Relaxed structures: Pnnm CuSe2(010) on I4/mmm RbAgO(101)

6 cells of CuSe2(010) on 2 of RbAgO(101), with [100] along [010]; the film is strained by +2.6% and −0.4% in the plane and −1.1% along its normal. The learned potential PET-MAD placed the film on the substrate, for up to three pairs of terminations. DFT then relaxed up to 6 Å on each side of the interface, with the rest of the substrate held and the rest of the film rigid, and the same atoms of each slab alone.

The interface (32 Ag, 24 Cu, 32 O, 32 Rb and 48 Se atoms), relaxed in r2SCAN+rVV10:
168
Lattice="-6.5268 7.5335 0 -8.6955 -7.5335 0 0 0 46.08" pbc="T T F"
Rb -10.959 -4.804 6.927
Rb -9.875 2.73 6.927
O -10.521 -2.549 8.016
O -9.437 4.985 8.016
Rb -6.707 -5.751 8.572
Ag -10.57 -0.603 8.57
Ag -2.959 -0.603 8.57
Rb -5.623 1.783 8.572
Ag -8.643 -2.86 8.716
Ag -7.559 4.673 8.716
O -10.584 1.367 9.213
O -2.973 1.367 9.213
O -6.775 -3.18 9.474
O -5.69 4.353 9.474
Ag -8.706 1.05 10.02
Ag -1.095 1.05 10.02
Ag -6.786 -1.23 10.11
Ag -5.701 6.304 10.11
Rb -11.816 -3.535 10.317
Rb -4.204 -3.535 10.317
O -7.909 -6.817 10.79
O -6.825 0.716 10.79
Rb -11.823 0.487 11.827
Rb -4.212 0.487 11.827
Rb -7.76 -4.242 11.899
Rb -6.675 3.291 11.899
O -5.168 -4.478 12.898
O -4.084 3.056 12.898
Rb -7.755 -0.125 13.414
Rb -0.144 -0.125 13.414
Ag -10.885 -4.759 13.617
Ag -12.788 -2.562 13.617
Ag -5.177 -2.562 13.617
Ag -9.801 2.774 13.617
O -8.991 -5.023 14.343
O -12.779 -0.65 14.343
O -5.168 -0.65 14.343
O -7.906 2.511 14.343
Ag -8.982 -3.11 15.069
Ag -10.885 -0.913 15.069
Ag -3.274 -0.913 15.069
Ag -7.897 4.423 15.069
Rb -6.403 -5.548 15.272
Rb -5.319 1.986 15.272
O -8.991 -1.195 15.788
O -1.379 -1.195 15.788
Rb -6.403 -1.415 16.832
Rb -8.84 1.397 16.832
Rb -1.229 1.397 16.832
Rb -5.319 6.118 16.832
O -7.337 -6.356 17.876
O -6.253 1.177 17.876
Rb -9.924 -2.004 18.391
Rb -2.313 -2.004 18.391
Ag -7.346 -4.441 18.595
Ag -11.969 0.895 18.595
Ag -4.358 0.895 18.595
Ag -6.261 3.092 18.595
O -7.337 -2.529 19.321
O -10.075 0.632 19.321
O -2.464 0.632 19.321
O -6.252 5.005 19.321
Ag -5.442 -2.792 20.046
Ag -10.066 2.544 20.046
Ag -2.455 2.544 20.046
Ag -4.358 4.741 20.046
Rb -8.572 -7.427 20.25
Rb -7.488 0.107 20.25
O -11.159 -3.074 20.765
O -3.548 -3.074 20.765
Rb -8.555 -3.297 21.791
Rb -10.989 -0.483 21.788
Rb -3.414 -0.503 21.849
Rb -7.489 4.252 21.799
O -8.38 -0.692 22.853
O -0.839 -0.718 22.895
Rb -3.441 3.561 23.326
Rb -11.017 3.581 23.441
Ag -9.588 -6.308 23.544
Ag -14.135 -0.972 23.532
Ag -8.437 1.241 23.539
Ag -6.489 -0.975 23.58
O -9.579 -4.359 24.166
O -12.205 -1.224 24.19
O -8.438 3.172 24.195
O -4.614 -1.274 24.361
Ag -7.785 -4.732 25.039
Ag -12.294 0.65 25.03
Ag -6.612 2.856 25.013
Rb -9.605 -1.725 25.133
Ag -4.653 0.648 25.098
Rb -8.508 5.776 25.319
O -4.733 2.583 25.662
O -5.917 -5.005 25.761
Rb -12.864 -2.53 26.452
Rb -5.706 -2.535 26.578
Se -12.038 1.311 28.233
Se -8.785 -2.404 28.471
Se -5.907 0.239 28.462
Se -2.992 2.61 28.495
Se -9.207 3.941 28.471
Se -6.364 6.443 28.502
Cu -7.818 -6.377 29.282
Cu -8.255 -0.083 29.331
Cu -5.357 2.472 29.339
Cu -4.955 -4.007 29.364
Cu -11.137 -2.632 29.414
Cu -2.152 -1.314 29.401
Se -7.425 -3.972 29.655
Se -4.612 -1.345 29.689
Se -10.763 -0.161 29.651
Se -7.863 2.385 29.652
Se -4.989 4.893 29.729
Se -1.677 1.153 29.768
Se -10.502 -3.341 31.642
Se -7.615 -0.828 31.597
Se -13.756 0.436 31.585
Se -4.73 1.706 31.615
Se -10.877 2.909 31.617
Se -8.006 5.455 31.637
Cu -8.045 -3.245 32.296
Cu -5.171 -0.711 32.29
Cu -11.327 0.512 32.296
Cu -2.268 1.784 32.31
Cu -8.434 3.034 32.296
Cu -5.534 5.559 32.288
Se -5.604 -3.144 32.945
Se -8.876 0.61 32.948
Se -8.482 -5.661 32.951
Se -11.765 -1.881 32.972
Se -2.725 -0.628 32.981
Se -5.987 3.138 32.967
Se -8.691 -2.514 34.682
Se -5.793 -0.003 34.682
Se -11.955 1.252 34.682
Se -2.894 2.508 34.682
Se -9.056 3.764 34.682
Se -6.158 6.275 34.682
Cu -7.88 -6.378 35.412
Cu -4.981 -3.867 35.412
Cu -11.143 -2.611 35.412
Cu -2.083 -1.356 35.412
Cu -8.245 -0.1 35.412
Cu -5.346 2.411 35.412
Se -7.44 -3.962 36.029
Se -4.541 -1.451 36.029
Se -10.703 -0.195 36.029
Se -1.643 1.06 36.029
Se -7.805 2.316 36.029
Se -4.906 4.827 36.029
Se -10.587 -3.258 37.928
Se -7.689 -0.747 37.928
Se -13.851 0.509 37.928
Se -4.79 1.765 37.928
Se -10.952 3.02 37.928
Se -8.054 5.531 37.928
Cu -8.056 -3.254 38.283
Cu -5.157 -0.743 38.283
Cu -11.319 0.513 38.283
Cu -2.259 1.769 38.283
Cu -8.42 3.024 38.283
Cu -5.522 5.535 38.283
Se -8.631 -5.518 39.182
Se -5.732 -3.007 39.182
Se -11.894 -1.751 39.182
Se -2.834 -0.496 39.182
Se -8.996 0.76 39.182
Se -6.097 3.271 39.182

The strained slab of Pnnm CuSe2(010) alone (24 Cu and 48 Se atoms), relaxed in r2SCAN+rVV10:
72
Lattice="-6.5268 7.5335 0 -8.6955 -7.5335 0 0 0 24" pbc="T T F"
Se -8.815 -2.374 6.646
Se -5.916 0.137 6.647
Se -12.079 1.392 6.647
Se -3.018 2.648 6.646
Se -9.18 3.904 6.646
Se -6.282 6.415 6.647
Cu -7.884 -6.377 7.529
Cu -4.986 -3.866 7.529
Cu -11.148 -2.611 7.529
Cu -2.088 -1.355 7.529
Cu -8.249 -0.099 7.529
Cu -5.351 2.412 7.529
Se -7.495 -3.898 7.88
Se -4.596 -1.387 7.88
Se -10.758 -0.132 7.879
Se -1.698 1.124 7.88
Se -7.86 2.38 7.88
Se -4.961 4.891 7.88
Se -10.52 -3.335 9.795
Se -7.622 -0.823 9.795
Se -13.784 0.432 9.795
Se -4.723 1.688 9.795
Se -10.885 2.943 9.795
Se -7.987 5.454 9.795
Cu -8.065 -3.24 10.462
Cu -5.166 -0.729 10.462
Cu -11.328 0.526 10.462
Cu -2.268 1.782 10.462
Cu -8.43 3.037 10.462
Cu -5.531 5.548 10.462
Se -8.507 -5.659 11.144
Se -5.608 -3.148 11.144
Se -11.77 -1.892 11.144
Se -2.71 -0.637 11.144
Se -8.871 0.619 11.144
Se -5.973 3.13 11.144
Se -8.694 -2.513 12.847
Se -5.796 -0.001 12.847
Se -11.958 1.254 12.847
Se -2.897 2.51 12.847
Se -9.059 3.765 12.847
Se -6.161 6.277 12.847
Cu -7.883 -6.377 13.577
Cu -4.984 -3.865 13.577
Cu -11.146 -2.61 13.577
Cu -2.086 -1.354 13.577
Cu -8.248 -0.099 13.577
Cu -5.349 2.413 13.577
Se -7.443 -3.96 14.195
Se -4.545 -1.449 14.195
Se -10.706 -0.194 14.195
Se -1.646 1.062 14.195
Se -7.808 2.317 14.195
Se -4.909 4.829 14.195
Se -10.591 -3.256 16.093
Se -7.692 -0.745 16.093
Se -13.854 0.511 16.093
Se -4.793 1.766 16.093
Se -10.955 3.022 16.093
Se -8.057 5.533 16.093
Cu -8.059 -3.252 16.448
Cu -5.16 -0.741 16.448
Cu -11.322 0.515 16.448
Cu -2.262 1.77 16.448
Cu -8.424 3.026 16.448
Cu -5.525 5.537 16.448
Se -8.634 -5.517 17.348
Se -5.736 -3.005 17.348
Se -11.898 -1.75 17.348
Se -2.837 -0.494 17.348
Se -8.999 0.761 17.348
Se -6.101 3.273 17.348
